Relaxed surfaces of MnRhBi3 (Cmmm)

Miller indices refer to the conventional cell with roughly a = 8.9 Å, b = 13.7 Å, c = 4.1 Å. A slab's termination, or an adsorbate's site, needn't be the most stable one. Unless it was free, the lattice is the bulk crystal's, which may come from another functional.

A (010) slab (24 Bi, 8 Mn and 8 Rh atoms), relaxed in r2SCAN+rVV10:
40
Lattice="8.2128 0 0 0 8.8576 0 0 0 25.7073" pbc="T T F"
Bi 4.104 0 7.28
Bi 8.211 0 7.28
Bi 2.059 2.695 7.754
Bi 6.165 2.695 7.754
Bi 2.059 6.163 7.754
Bi 6.165 6.163 7.754
Mn 4.075 4.429 9.39
Mn 8.181 4.429 9.39
Mn 2.046 0 9.479
Mn 6.153 0 9.479
Rh 0.01 1.762 9.456
Rh 4.116 1.762 9.456
Rh 0.01 7.096 9.456
Rh 4.116 7.096 9.456
Bi 2.061 2.74 11.106
Bi 6.167 2.74 11.106
Bi 2.061 6.118 11.106
Bi 6.167 6.118 11.106
Bi 4.105 0 11.649
Bi 8.212 0 11.649
Bi 4.105 4.429 14.058
Bi 8.212 4.429 14.058
Bi 2.061 1.689 14.601
Bi 6.167 1.689 14.601
Bi 2.061 7.169 14.601
Bi 6.167 7.169 14.601
Mn 2.046 4.429 16.228
Mn 6.153 4.429 16.228
Mn 4.075 0 16.318
Mn 8.181 0 16.318
Rh 0.01 2.667 16.251
Rh 4.116 2.667 16.251
Rh 0.01 6.19 16.251
Rh 4.116 6.19 16.251
Bi 2.059 1.734 17.953
Bi 6.165 1.734 17.953
Bi 2.059 7.124 17.953
Bi 6.165 7.124 17.953
Bi 4.104 4.429 18.427
Bi 8.211 4.429 18.427
